Relaxed crystal structures

Sc2Te3 (Fddd), relaxed in r2SCAN:
{"group": "Fddd", "origin": 2, "cell": {"a": 11.742, "b": 8.322, "c": 24.85}, "sites": [["Sc", "16g", 0.125, 0.125, 0.0428], ["Sc", "16g", 0.125, 0.125, 0.375], ["Te", "16f", 0.125, 0.3752, 0.125], ["Te", "32h", 0.1238, 0.3772, 0.4576]]}

Sc2TeS2 (Immm), relaxed in r2SCAN:
{"group": "Immm", "cell": {"a": 3.916, "b": 5.092, "c": 12.636}, "sites": [["Sc", "4i", 0, 0, 0.1701], ["Te", "2b", 0, 0.5, 0.5], ["S", "4j", 0.5, 0, 0.3024]]}

Sc2TeS2 (Fddd), relaxed in r2SCAN:
{"group": "Fddd", "origin": 2, "cell": {"a": 11.431, "b": 7.573, "c": 22.594}, "sites": [["Sc", "16g", 0.125, 0.125, 0.0348], ["Sc", "16g", 0.125, 0.125, 0.3789], ["Te", "16f", 0.125, 0.3969, 0.125], ["S", "32h", 0.1034, 0.3866, 0.4534]]}
